Relaxed structures from a DFT study of Nb in place of Ti at the 180° domain wall on (100) in tetragonal PbTiO3

They can include metastable forms and reference structures, such as a clean host or a free molecule. Learned potentials proposed many of the starting structures, and made any amorphous part.

The defect with the wall at one place (NbO108Pb36Ti35, charge +1), relaxed in r2SCAN+rVV10:
180
Lattice="8.2658 0 0 0 7.8106 0 0.0004 0.0001 35.1343" pbc="T T T"
Pb 4.1 0.19 0.02
Pb 8.238 0.191 0.02
O 2.049 1.868 0.006
O 6.183 1.873 0.006
Pb 4.107 4.096 0.018
Pb 8.232 4.095 0.02
O 2.05 5.779 0.006
O 6.182 5.773 0.006
O 0.084 1.924 1.924
O 4.216 1.923 1.924
O 0.083 5.828 1.924
O 4.216 5.83 1.924
Ti 1.895 2.011 1.951
Ti 6.028 2.009 1.951
O 2.156 3.883 1.966
O 6.289 3.883 1.967
Ti 1.895 5.915 1.951
Ti 6.028 5.915 1.951
O 2.155 7.788 1.967
O 6.29 7.788 1.965
Pb 3.777 0.036 3.906
Pb 7.911 0.036 3.906
O 2.193 1.928 3.908
O 6.325 1.927 3.908
Pb 3.778 3.941 3.906
Pb 7.91 3.941 3.906
O 2.193 5.833 3.908
O 6.326 5.834 3.908
O 0.099 1.937 5.858
O 4.233 1.937 5.857
Ti 1.872 1.962 5.854
Ti 6.005 1.961 5.853
O 2.195 3.894 5.858
O 6.328 3.894 5.858
O 0.1 5.842 5.857
O 4.233 5.842 5.858
Ti 1.872 5.867 5.853
Ti 6.005 5.867 5.854
O 2.195 7.799 5.859
O 6.329 7.799 5.859
Pb 3.777 0.036 7.795
Pb 7.912 0.036 7.794
O 2.194 1.929 7.807
O 6.327 1.928 7.807
Pb 3.779 3.941 7.794
Pb 7.911 3.941 7.794
O 2.194 5.833 7.806
O 6.327 5.833 7.807
O 2.161 7.788 9.749
O 0.086 1.925 9.792
O 4.219 1.925 9.792
Ti 1.897 2.01 9.758
Ti 6.029 2.008 9.754
O 2.16 3.884 9.752
O 6.295 3.883 9.751
O 0.086 5.83 9.791
O 4.219 5.83 9.791
Ti 1.896 5.914 9.754
Ti 6.029 5.916 9.757
O 6.293 7.789 9.752
Pb 4.084 0.187 11.678
Pb 8.224 0.188 11.681
O 2.057 1.868 11.708
O 6.19 1.874 11.707
Pb 4.093 4.091 11.679
Pb 8.211 4.09 11.675
O 2.058 5.78 11.706
O 6.19 5.773 11.707
O 4.006 1.919 13.633
O 8.136 1.917 13.635
Ti 2.195 2.004 13.64
Ti 6.323 2.002 13.633
O 4.003 5.823 13.636
O 8.139 5.825 13.635
Ti 2.19 5.907 13.628
Ti 6.327 5.909 13.64
O 1.937 3.879 13.679
O 6.069 3.878 13.679
O 1.936 7.784 13.681
O 6.069 7.784 13.677
Pb 0.299 0.032 15.57
Pb 4.429 0.019 15.572
O 1.887 1.924 15.616
O 6.021 1.922 15.613
Pb 0.298 3.931 15.57
Pb 4.428 3.946 15.572
O 1.886 5.828 15.611
O 6.015 5.83 15.613
Ti 6.313 1.95 17.527
Ti 2.207 1.95 17.547
Ti 2.195 5.856 17.522
O 3.979 1.935 17.567
O 8.094 1.935 17.575
O 1.867 3.888 17.572
O 6.013 3.888 17.574
O 3.964 5.84 17.554
O 8.099 5.84 17.561
Ti 6.328 5.855 17.552
O 1.868 7.795 17.572
O 6.012 7.796 17.576
Pb 0.234 0.046 19.433
Pb 0.234 3.849 19.432
Pb 4.445 0.013 19.491
O 1.852 1.936 19.517
O 6.005 1.936 19.517
Pb 4.447 3.88 19.49
O 1.856 5.841 19.51
O 6.01 5.84 19.521
Ti 2.174 1.941 21.473
O 3.94 1.937 21.472
Ti 6.325 1.943 21.473
O 8.091 1.939 21.473
O 1.854 3.884 21.472
O 6.003 3.893 21.473
Nb 2.138 5.846 21.472
O 3.973 5.845 21.473
Ti 6.341 5.848 21.472
O 8.119 5.842 21.472
O 1.853 7.805 21.473
O 6.005 7.792 21.472
O 1.85 1.938 23.427
O 6.003 1.937 23.428
O 1.854 5.842 23.435
O 6.009 5.842 23.424
Pb 0.231 0.042 23.511
Pb 4.443 0.01 23.453
Pb 0.231 3.847 23.511
Pb 4.444 3.878 23.454
Ti 2.202 1.944 25.397
O 3.973 1.938 25.374
Ti 6.309 1.943 25.417
O 8.089 1.938 25.365
O 1.863 3.89 25.375
O 6.008 3.89 25.372
Ti 2.191 5.849 25.422
O 3.958 5.843 25.386
Ti 6.323 5.849 25.392
O 8.094 5.843 25.381
O 1.863 7.797 25.374
O 6.008 7.798 25.372
O 1.879 1.935 27.331
O 6.012 1.937 27.334
O 1.878 5.842 27.337
O 6.006 5.842 27.334
Pb 0.293 0 27.373
Pb 0.293 3.899 27.373
Pb 4.424 3.912 27.371
Pb 4.424 7.797 27.371
O 3.979 1.936 29.289
O 8.11 1.936 29.288
Ti 2.209 1.952 29.302
Ti 6.337 1.951 29.309
O 1.884 3.891 29.277
O 6.017 3.891 29.28
O 3.977 5.842 29.288
O 8.112 5.841 29.287
Ti 2.204 5.857 29.313
Ti 6.341 5.856 29.302
O 1.884 7.796 29.279
O 6.016 7.796 29.279
O 1.892 1.927 31.235
O 6.025 1.925 31.236
O 1.892 5.83 31.237
O 6.025 5.832 31.236
Pb 0.304 0.034 31.264
Pb 4.438 0.029 31.263
Pb 0.304 3.933 31.263
Pb 4.438 3.937 31.263
O 4.007 1.922 33.217
O 8.139 1.92 33.215
Ti 2.195 2.006 33.206
Ti 6.327 2.005 33.208
O 1.935 3.881 33.173
O 6.07 3.881 33.172
O 4.006 5.825 33.217
O 8.14 5.827 33.217
Ti 2.194 5.91 33.209
Ti 6.328 5.912 33.205
O 1.937 7.786 33.171
O 6.068 7.786 33.174

The defect with the wall at one place (NbO108Pb36Ti35, charge +1), relaxed in r2SCAN+rVV10:
180
Lattice="8.2658 0 0 0 7.8106 0 0.0004 0.0001 35.1343" pbc="T T T"
O 0.066 1.92 1.923
O 4.201 1.918 1.925
Ti 1.877 2.004 1.928
Ti 6.015 2.003 1.922
O 0.069 5.823 1.926
O 4.199 5.825 1.925
Ti 1.882 5.908 1.917
Ti 6.011 5.91 1.929
O 2.136 3.879 1.968
O 6.268 3.878 1.969
O 2.135 7.784 1.969
O 6.269 7.784 1.967
Pb 3.773 0.032 3.858
Pb 7.909 0.018 3.86
O 2.185 1.925 3.906
O 6.317 1.923 3.902
Pb 3.774 3.93 3.858
Pb 7.91 3.945 3.86
O 2.185 5.83 3.9
O 6.323 5.831 3.903
Ti 1.866 1.949 5.836
Ti 6.025 1.949 5.816
O 0.108 5.841 5.844
O 4.239 5.841 5.85
Ti 1.877 5.855 5.81
Ti 6.011 5.855 5.841
O 0.094 1.936 5.856
O 4.244 1.935 5.865
O 2.205 3.889 5.861
O 6.325 3.889 5.864
O 2.204 7.797 5.862
O 6.326 7.797 5.865
Pb 3.838 0.045 7.722
Pb 3.837 3.85 7.721
Pb 7.892 0.012 7.779
O 2.22 1.937 7.807
O 6.333 1.937 7.807
Pb 7.891 3.88 7.779
O 2.217 5.841 7.799
O 6.328 5.842 7.81
O 0.133 1.939 9.762
Ti 1.898 1.943 9.761
O 4.247 1.938 9.763
Ti 6.013 1.942 9.761
O 2.22 3.884 9.763
O 6.335 3.894 9.763
O 0.099 5.844 9.762
Nb 1.935 5.847 9.761
O 4.22 5.845 9.762
Ti 5.997 5.847 9.762
O 2.219 7.805 9.762
O 6.335 7.794 9.763
Pb 7.895 0.01 11.743
O 2.222 1.939 11.718
O 6.336 1.938 11.718
Pb 7.895 3.877 11.743
O 2.219 5.843 11.725
O 6.33 5.843 11.714
Pb 3.841 0.041 11.8
Pb 3.841 3.847 11.8
O 0.1 1.939 13.664
Ti 1.87 1.943 13.685
O 4.249 1.939 13.655
Ti 6.029 1.942 13.706
O 2.21 3.891 13.665
O 6.33 3.89 13.662
O 0.114 5.844 13.677
Ti 1.881 5.848 13.712
O 4.245 5.844 13.67
Ti 6.015 5.848 13.681
O 2.209 7.799 13.665
O 6.33 7.799 13.662
O 2.194 1.938 15.621
O 6.326 1.937 15.624
O 2.195 5.843 15.626
O 6.332 5.843 15.624
Pb 3.78 3.897 15.662
Pb 7.915 3.911 15.66
Pb 3.78 7.809 15.662
Pb 7.914 7.796 15.66
O 0.094 1.937 17.579
O 4.229 1.937 17.578
Ti 1.864 1.951 17.591
Ti 6.002 1.951 17.598
O 2.189 3.892 17.569
O 6.322 3.891 17.569
O 0.096 5.842 17.578
O 4.226 5.842 17.577
Ti 1.869 5.856 17.602
Ti 5.998 5.856 17.591
O 2.189 7.797 17.568
O 6.322 7.797 17.569
O 2.182 1.927 19.525
O 6.313 1.926 19.526
O 2.18 5.832 19.526
O 6.314 5.832 19.525
Pb 3.769 0.033 19.552
Pb 7.901 0.028 19.552
Pb 3.77 3.932 19.552
Pb 7.901 3.936 19.552
O 0.067 1.922 21.506
O 4.2 1.92 21.506
Ti 1.879 2.007 21.494
Ti 6.013 2.006 21.497
O 2.138 3.881 21.462
O 6.269 3.88 21.463
O 0.067 5.826 21.507
O 4.2 5.827 21.506
Ti 1.88 5.911 21.498
Ti 6.012 5.912 21.494
O 2.137 7.786 21.463
O 6.271 7.786 21.463
Pb 4.103 0.191 23.442
Pb 8.239 0.191 23.443
O 2.024 1.871 23.43
O 6.156 1.872 23.43
Pb 4.111 4.096 23.444
Pb 8.239 4.096 23.444
O 2.023 5.778 23.431
O 6.156 5.776 23.43
O 3.99 1.924 25.349
O 8.123 1.924 25.348
O 3.99 5.83 25.349
O 8.123 5.829 25.349
Ti 2.179 2.01 25.374
Ti 6.311 2.01 25.375
O 1.917 3.884 25.39
O 6.049 3.883 25.39
Ti 2.179 5.915 25.375
Ti 6.312 5.916 25.375
O 1.917 7.789 25.39
O 6.05 7.789 25.391
Pb 0.295 0.038 27.329
Pb 4.428 0.038 27.329
O 1.881 1.928 27.332
O 6.014 1.928 27.332
Pb 0.295 3.943 27.329
Pb 4.428 3.943 27.329
O 1.881 5.833 27.332
O 6.014 5.833 27.332
O 3.974 1.937 29.281
O 8.107 1.937 29.281
Ti 2.201 1.963 29.277
Ti 6.334 1.963 29.276
O 1.878 3.894 29.282
O 6.011 3.894 29.283
O 3.974 5.842 29.281
O 8.107 5.843 29.281
Ti 2.201 5.868 29.276
Ti 6.334 5.868 29.277
O 1.879 7.799 29.282
O 6.011 7.799 29.282
Pb 0.295 0.038 31.217
Pb 4.427 0.037 31.216
O 1.879 1.929 31.23
O 6.012 1.928 31.23
Pb 0.294 3.942 31.217
Pb 4.427 3.943 31.216
O 1.879 5.833 31.23
O 6.012 5.834 31.23
O 3.987 1.926 33.215
O 8.12 1.926 33.215
Ti 2.176 2.011 33.18
Ti 6.309 2.01 33.177
O 1.912 3.884 33.175
O 6.044 3.884 33.174
O 3.987 5.831 33.215
O 8.12 5.83 33.215
Ti 2.176 5.915 33.177
Ti 6.309 5.916 33.18
O 1.911 7.789 33.174
O 6.045 7.79 33.176
Pb 4.12 0.189 35.102
Pb 8.258 0.188 35.099
O 2.014 1.869 35.131
O 6.146 1.874 35.129
Pb 4.127 4.091 35.098
Pb 8.249 4.092 35.1
O 2.014 5.78 35.129
O 6.148 5.774 35.13

The defect with the wall at one place (NbO108Pb36Ti35, charge +1), relaxed in r2SCAN+rVV10:
180
Lattice="8.2658 0 0 0 7.8106 0 0.0004 0.0001 35.1343" pbc="T T T"
O 2.009 1.875 0.005
O 6.142 1.876 0.005
O 2.009 5.781 0.005
O 6.142 5.781 0.006
O 0.059 1.924 1.933
O 4.193 1.924 1.934
Ti 1.872 2.009 1.935
Ti 6.005 2.008 1.934
O 0.06 5.829 1.933
O 4.192 5.829 1.933
Ti 1.873 5.914 1.934
Ti 6.005 5.914 1.935
O 2.128 3.884 1.976
O 6.261 3.884 1.976
O 2.127 7.789 1.977
O 6.261 7.789 1.977
Pb 3.765 0.038 3.869
Pb 7.898 0.036 3.869
O 2.176 1.929 3.912
O 6.309 1.93 3.911
Pb 3.766 3.941 3.869
Pb 7.898 3.943 3.87
O 2.176 5.834 3.911
O 6.309 5.833 3.911
Ti 1.865 1.962 5.837
Ti 5.999 1.961 5.834
Ti 1.866 5.867 5.834
Ti 5.998 5.867 5.837
O 0.092 1.939 5.864
O 4.226 1.939 5.863
O 2.188 3.895 5.869
O 6.32 3.895 5.871
O 0.093 5.844 5.862
O 4.225 5.844 5.863
O 2.187 7.801 5.87
O 6.321 7.801 5.868
Pb 3.78 0.033 7.757
Pb 7.913 0.03 7.758
O 2.197 1.933 7.812
O 6.328 1.93 7.811
Pb 3.781 3.934 7.758
Pb 7.911 3.937 7.759
O 2.194 5.837 7.81
O 6.329 5.841 7.811
Ti 1.907 2.007 9.747
Ti 6.036 2.002 9.737
Ti 1.906 5.906 9.735
Ti 6.036 5.909 9.746
O 0.1 1.929 9.8
O 4.231 1.93 9.798
O 2.177 3.889 9.768
O 6.313 3.887 9.761
O 0.098 5.838 9.8
O 4.229 5.838 9.8
O 2.182 7.792 9.766
O 6.315 7.794 9.77
Pb 4.03 0.149 11.631
Pb 8.184 0.156 11.629
Pb 8.175 4.068 11.635
O 2.098 1.875 11.711
O 6.232 1.892 11.707
Pb 4.059 4.069 11.652
O 2.094 5.795 11.705
O 6.223 5.78 11.709
Ti 2.22 1.996 13.634
Ti 6.32 1.99 13.612
O 4.017 5.823 13.641
O 8.149 5.822 13.648
Ti 2.207 5.901 13.61
Ti 6.336 5.9 13.638
O 4.032 1.925 13.652
O 8.145 1.917 13.669
O 1.949 3.877 13.682
O 6.096 3.877 13.694
O 1.953 7.784 13.692
O 6.099 7.786 13.692
Pb 0.252 0.08 15.503
Pb 0.255 3.882 15.499
Pb 4.469 0.038 15.571
O 1.887 1.929 15.623
O 6.037 1.926 15.623
Pb 4.475 3.905 15.571
O 1.889 5.823 15.614
O 6.042 5.831 15.626
Ti 2.196 1.949 17.557
O 3.964 1.938 17.572
Ti 6.348 1.948 17.56
O 8.115 1.935 17.573
O 1.876 3.884 17.589
O 6.028 3.893 17.581
O 3.997 5.842 17.571
O 8.143 5.843 17.572
Nb 2.16 5.853 17.561
Ti 6.365 5.854 17.56
O 1.88 7.804 17.582
O 6.026 7.792 17.581
Pb 4.461 0.012 19.535
O 1.866 1.937 19.532
O 6.02 1.938 19.531
Pb 4.462 3.877 19.535
O 1.868 5.844 19.538
O 6.026 5.843 19.527
Pb 0.252 0.043 19.589
Pb 0.254 3.849 19.586
Ti 2.213 1.942 21.483
O 3.984 1.941 21.476
Ti 6.322 1.942 21.504
O 8.101 1.94 21.471
O 1.875 3.892 21.481
O 6.019 3.892 21.479
Ti 2.202 5.848 21.51
O 3.969 5.846 21.489
Ti 6.335 5.847 21.479
O 8.105 5.846 21.485
O 1.874 7.799 21.482
O 6.019 7.8 21.479
O 1.883 1.942 23.433
O 6.017 1.942 23.436
Pb 4.429 3.905 23.448
O 1.883 5.846 23.437
O 6.011 5.847 23.435
Pb 4.429 7.791 23.448
Pb 0.298 3.892 23.45
Pb 0.298 7.804 23.45
Ti 2.208 1.944 25.387
O 3.977 1.943 25.387
Ti 6.336 1.944 25.394
O 8.107 1.943 25.387
O 1.883 3.896 25.385
O 6.015 3.896 25.387
Ti 2.203 5.849 25.398
O 3.974 5.848 25.387
Ti 6.34 5.849 25.388
O 8.11 5.848 25.385
O 1.883 7.801 25.385
O 6.015 7.801 25.386
O 1.881 1.942 27.338
O 6.015 1.942 27.339
Pb 0.297 3.897 27.338
Pb 4.431 3.902 27.338
O 1.883 5.848 27.339
O 6.015 5.848 27.338
Pb 0.297 7.809 27.338
Pb 4.431 7.805 27.338
O 3.974 1.942 29.295
O 8.106 1.942 29.294
Ti 2.203 1.953 29.288
Ti 6.335 1.953 29.29
O 1.879 3.896 29.29
O 6.012 3.897 29.29
O 3.973 5.847 29.296
O 8.107 5.847 29.295
Ti 2.202 5.859 29.291
Ti 6.336 5.859 29.288
O 1.879 7.802 29.29
O 6.012 7.802 29.291
Pb 0.294 0.032 31.227
Pb 4.426 0.03 31.227
O 1.878 1.933 31.239
O 6.011 1.933 31.24
Pb 0.294 3.935 31.227
Pb 4.426 3.937 31.227
O 1.878 5.838 31.239
O 6.011 5.838 31.24
O 3.984 1.929 33.225
O 8.117 1.929 33.225
Ti 2.174 2.011 33.19
Ti 6.307 2.011 33.19
O 1.909 3.887 33.184
O 6.042 3.887 33.185
O 3.984 5.834 33.225
O 8.117 5.834 33.225
Ti 2.173 5.916 33.191
Ti 6.307 5.916 33.19
O 1.909 7.792 33.184
O 6.041 7.792 33.184
Pb 4.117 0.189 35.111
Pb 8.25 0.189 35.112
Pb 4.118 4.094 35.111
Pb 8.248 4.094 35.114

The defect with the wall at one place (NbO108Pb36Ti35, charge +1), relaxed in r2SCAN+rVV10:
180
Lattice="8.2658 0 0 0 7.8106 0 0.0004 0.0001 35.1343" pbc="T T T"
O 1.997 1.876 0.005
O 6.13 1.877 0.005
O 1.997 5.783 0.004
O 6.13 5.782 0.005
O 0.048 1.924 1.933
O 4.18 1.923 1.933
Ti 1.86 2.006 1.933
Ti 5.993 2.006 1.933
O 0.048 5.828 1.934
O 4.18 5.829 1.933
Ti 1.861 5.911 1.933
Ti 5.993 5.911 1.933
O 2.115 3.883 1.976
O 6.247 3.883 1.976
O 2.114 7.788 1.977
O 6.247 7.788 1.977
Pb 3.751 0.032 3.869
Pb 7.884 0.03 3.869
O 2.162 1.931 3.912
O 6.294 1.93 3.911
Pb 3.751 3.935 3.869
Pb 7.884 3.938 3.869
O 2.162 5.834 3.911
O 6.294 5.834 3.911
Ti 1.847 1.954 5.835
Ti 5.982 1.954 5.831
Ti 1.849 5.859 5.831
Ti 5.981 5.859 5.834
O 0.075 1.941 5.86
O 4.21 1.941 5.861
O 2.17 3.895 5.872
O 6.302 3.895 5.872
O 0.076 5.846 5.859
O 4.208 5.846 5.861
O 2.169 7.801 5.869
O 6.303 7.801 5.87
Pb 3.764 0.004 7.76
O 2.177 1.94 7.814
O 6.31 1.94 7.813
Pb 3.764 3.902 7.761
Pb 7.896 3.908 7.761
O 2.175 5.849 7.812
O 6.312 5.849 7.814
Pb 7.896 7.809 7.76
Ti 1.864 1.952 9.739
Ti 5.999 1.953 9.728
Ti 1.872 5.858 9.727
Ti 5.992 5.858 9.736
O 0.092 1.943 9.776
O 4.227 1.942 9.77
O 2.185 3.897 9.774
O 6.321 3.898 9.772
O 0.097 5.848 9.779
O 4.222 5.85 9.766
O 2.185 7.803 9.779
O 6.321 7.803 9.778
Pb 7.92 0.009 11.64
Pb 7.923 3.94 11.639
Pb 3.773 0.027 11.659
O 2.197 1.94 11.721
O 6.327 1.942 11.717
Pb 3.773 3.917 11.655
O 2.199 5.838 11.713
O 6.327 5.839 11.717
Ti 6.058 1.988 13.623
Ti 1.897 5.904 13.626
O 0.087 1.944 13.713
O 4.243 1.942 13.716
Ti 1.893 1.987 13.664
O 2.202 3.888 13.677
O 6.309 3.89 13.695
O 0.099 5.833 13.683
O 4.236 5.836 13.715
Ti 6.037 5.902 13.651
O 2.18 7.796 13.665
O 6.312 7.8 13.675
Pb 4.107 0.181 15.544
Pb 4.067 3.967 15.468
Pb 8.091 4.01 15.529
Pb 8.109 0.135 15.559
O 2.116 1.904 15.617
O 6.225 1.884 15.615
O 2.074 5.802 15.608
O 6.263 5.812 15.614
O 4.013 1.919 17.563
O 8.154 1.926 17.562
Ti 2.207 1.981 17.553
Ti 6.35 1.997 17.567
O 1.952 3.881 17.606
O 6.11 3.887 17.581
O 4.038 5.841 17.564
O 8.183 5.841 17.562
Nb 2.173 5.879 17.556
Ti 6.358 5.896 17.566
O 1.945 7.807 17.596
O 6.103 7.783 17.587
Pb 4.476 0.033 19.534
O 1.893 1.933 19.537
O 6.044 1.933 19.533
Pb 4.479 3.903 19.532
O 1.899 5.838 19.545
O 6.048 5.834 19.529
Pb 0.27 0.069 19.585
Pb 0.279 3.875 19.583
Ti 2.232 1.948 21.481
O 4.004 1.941 21.472
Ti 6.34 1.949 21.504
O 8.12 1.94 21.468
O 1.895 3.893 21.486
O 6.036 3.893 21.481
O 3.99 5.845 21.485
O 8.124 5.846 21.483
Ti 2.221 5.854 21.506
Ti 6.354 5.854 21.482
O 1.896 7.801 21.488
O 6.037 7.8 21.479
O 1.898 1.943 23.435
O 6.031 1.942 23.436
Pb 0.315 3.897 23.448
Pb 4.443 3.909 23.447
O 1.897 5.846 23.439
O 6.025 5.847 23.436
Pb 0.314 7.808 23.448
Pb 4.444 7.796 23.447
Ti 2.218 1.945 25.386
O 3.988 1.943 25.387
Ti 6.347 1.945 25.394
O 8.118 1.943 25.388
O 1.893 3.897 25.388
O 6.025 3.896 25.387
O 3.985 5.849 25.387
O 8.12 5.849 25.387
Ti 2.214 5.851 25.397
Ti 6.35 5.851 25.388
O 1.893 7.801 25.387
O 6.025 7.801 25.387
Pb 0.304 0 27.336
O 1.888 1.942 27.338
O 6.021 1.943 27.339
Pb 0.304 3.899 27.336
Pb 4.437 3.903 27.336
O 1.889 5.849 27.34
O 6.021 5.848 27.339
Pb 4.437 7.806 27.336
O 3.977 1.942 29.295
O 8.108 1.942 29.294
Ti 2.205 1.954 29.287
Ti 6.337 1.954 29.289
O 1.881 3.897 29.291
O 6.014 3.897 29.291
O 3.976 5.848 29.296
O 8.109 5.848 29.295
Ti 2.204 5.859 29.29
Ti 6.338 5.859 29.287
O 1.882 7.802 29.292
O 6.014 7.802 29.291
Pb 0.292 0.031 31.224
Pb 4.425 0.03 31.224
O 1.876 1.934 31.239
O 6.01 1.933 31.239
Pb 0.292 3.935 31.224
Pb 4.425 3.936 31.224
O 1.876 5.838 31.239
O 6.009 5.838 31.239
O 3.978 1.93 33.226
O 8.111 1.929 33.226
Ti 2.168 2.01 33.19
Ti 6.301 2.01 33.19
O 1.901 3.887 33.186
O 6.035 3.887 33.185
O 3.978 5.835 33.226
O 8.111 5.835 33.226
Ti 2.168 5.915 33.19
Ti 6.301 5.915 33.189
O 1.902 7.792 33.184
O 6.034 7.792 33.185
Pb 4.114 0.184 35.109
Pb 8.248 0.184 35.108
Pb 4.115 4.089 35.108
Pb 8.246 4.089 35.109

The defect with the wall at one place (NbO108Pb36Ti35, charge +1), relaxed in r2SCAN+rVV10:
180
Lattice="8.2658 0 0 0 7.8106 0 0.0004 0.0001 35.1343" pbc="T T T"
Pb 4.095 0.186 0.028
Pb 8.23 0.186 0.027
O 2.072 1.875 -0.001
O 6.205 1.877 -0.001
Pb 4.097 4.091 0.027
Pb 8.229 4.091 0.027
O 2.072 5.783 -0.001
O 6.205 5.781 -0.001
O 0.094 1.929 1.913
O 4.227 1.929 1.913
Ti 1.904 2.011 1.949
Ti 6.037 2.01 1.948
O 0.094 5.834 1.913
O 4.227 5.835 1.913
Ti 1.904 5.916 1.948
Ti 6.037 5.916 1.949
O 2.169 3.887 1.954
O 6.302 3.887 1.954
O 2.169 7.792 1.954
O 6.302 7.792 1.954
Pb 3.781 0.033 3.913
Pb 7.914 0.031 3.913
O 2.196 1.933 3.899
O 6.329 1.933 3.899
Pb 3.781 3.937 3.913
Pb 7.914 3.938 3.913
O 2.196 5.838 3.899
O 6.33 5.838 3.899
O 0.097 1.943 5.844
O 4.231 1.943 5.844
Ti 6.002 1.955 5.848
O 2.192 3.897 5.848
O 6.324 3.897 5.848
O 0.098 5.848 5.843
O 4.23 5.848 5.843
Ti 1.869 5.86 5.848
O 2.192 7.802 5.848
O 6.325 7.802 5.848
Ti 1.868 1.955 5.851
Ti 6.001 5.86 5.851
Pb 3.771 0.001 7.801
O 2.186 1.943 7.8
O 6.319 1.943 7.799
Pb 3.771 3.901 7.801
Pb 7.903 3.905 7.801
O 2.186 5.848 7.799
O 6.319 5.848 7.8
Pb 7.903 7.808 7.801
Ti 5.994 1.947 9.744
Ti 1.861 5.852 9.741
O 0.087 1.943 9.751
Ti 1.857 1.946 9.752
O 4.223 1.944 9.751
O 2.182 3.897 9.751
O 6.316 3.897 9.752
O 0.09 5.849 9.752
O 4.221 5.849 9.752
Ti 5.991 5.852 9.75
O 2.182 7.802 9.752
O 6.316 7.802 9.752
O 2.178 1.942 11.704
O 6.311 1.942 11.703
Pb 3.761 3.898 11.689
Pb 7.899 3.91 11.69
O 2.179 5.847 11.699
O 6.316 5.847 11.703
Pb 3.762 7.809 11.689
Pb 7.898 7.797 11.69
Ti 6.003 1.95 13.634
Ti 1.855 5.855 13.632
O 0.073 1.941 13.667
Ti 1.845 1.949 13.657
O 4.223 1.94 13.671
O 2.182 3.893 13.652
O 6.307 3.893 13.659
O 0.086 5.845 13.653
O 4.219 5.845 13.657
Ti 5.99 5.855 13.656
O 2.181 7.801 13.652
O 6.306 7.801 13.66
Pb 7.868 0.033 15.604
Pb 3.807 0.068 15.552
O 2.184 1.935 15.602
O 6.301 1.932 15.606
Pb 3.797 3.876 15.554
Pb 7.865 3.903 15.605
O 2.178 5.838 15.594
O 6.297 5.835 15.609
O 2.129 3.881 17.535
O 2.13 7.807 17.541
O 0.066 1.922 17.577
O 4.191 1.925 17.576
Ti 1.87 1.979 17.585
Ti 5.994 1.996 17.571
O 6.233 3.887 17.556
O 0.039 5.838 17.577
O 4.161 5.842 17.576
Nb 1.905 5.877 17.583
Ti 5.986 5.895 17.572
O 6.242 7.783 17.556
O 1.964 1.902 19.521
O 6.117 1.889 19.523
O 2.004 5.806 19.531
O 6.081 5.809 19.524
Pb 4.236 0.132 19.576
Pb 8.24 0.176 19.596
Pb 4.253 4.004 19.607
Pb 0.007 3.964 19.669
O 3.99 1.944 21.427
O 8.1 1.941 21.422
O 6.035 3.889 21.445
O 8.107 5.836 21.423
Ti 2.185 1.984 21.474
Ti 6.285 1.985 21.515
O 1.876 3.889 21.461
O 3.979 5.832 21.457
Ti 2.182 5.9 21.512
Ti 6.306 5.899 21.487
O 1.897 7.796 21.475
O 6.031 7.8 21.462
O 1.88 1.94 23.418
O 6.016 1.941 23.421
O 1.877 5.838 23.426
O 6.015 5.84 23.421
Pb 0.304 0.024 23.477
Pb 4.422 0.007 23.497
Pb 0.304 3.915 23.483
Pb 4.42 3.938 23.499
O 3.984 1.942 25.363
O 8.114 1.942 25.369
Ti 2.211 1.952 25.398
Ti 6.342 1.952 25.41
O 1.89 3.897 25.365
O 6.02 3.897 25.366
O 3.979 5.848 25.359
O 8.12 5.849 25.372
Ti 2.204 5.858 25.411
Ti 6.349 5.857 25.402
O 1.891 7.802 25.36
O 6.02 7.802 25.362
O 1.897 1.94 27.324
O 6.03 1.94 27.325
O 1.9 5.848 27.326
O 6.028 5.848 27.324
Pb 0.31 0.005 27.376
Pb 0.311 3.902 27.376
Pb 4.444 3.908 27.377
Pb 4.444 7.809 27.377
O 3.998 1.94 29.279
O 8.13 1.941 29.278
Ti 2.226 1.954 29.303
Ti 6.357 1.954 29.307
O 1.904 3.895 29.268
O 6.036 3.895 29.267
O 3.997 5.846 29.28
O 8.131 5.846 29.278
Ti 2.224 5.859 29.307
Ti 6.359 5.859 29.304
O 1.904 7.801 29.27
O 6.036 7.801 29.268
O 1.911 1.931 31.227
O 6.044 1.93 31.227
O 1.911 5.834 31.228
O 6.044 5.835 31.227
Pb 0.321 0.033 31.267
Pb 4.454 0.031 31.268
Pb 0.321 3.936 31.268
Pb 4.454 3.938 31.268
O 4.024 1.924 33.206
O 8.157 1.924 33.206
Ti 2.212 2.007 33.205
Ti 6.344 2.006 33.206
O 1.957 3.883 33.163
O 6.09 3.883 33.162
O 4.024 5.829 33.205
O 8.157 5.829 33.206
Ti 2.211 5.912 33.206
Ti 6.345 5.912 33.205
O 1.957 7.789 33.162
O 6.09 7.789 33.162
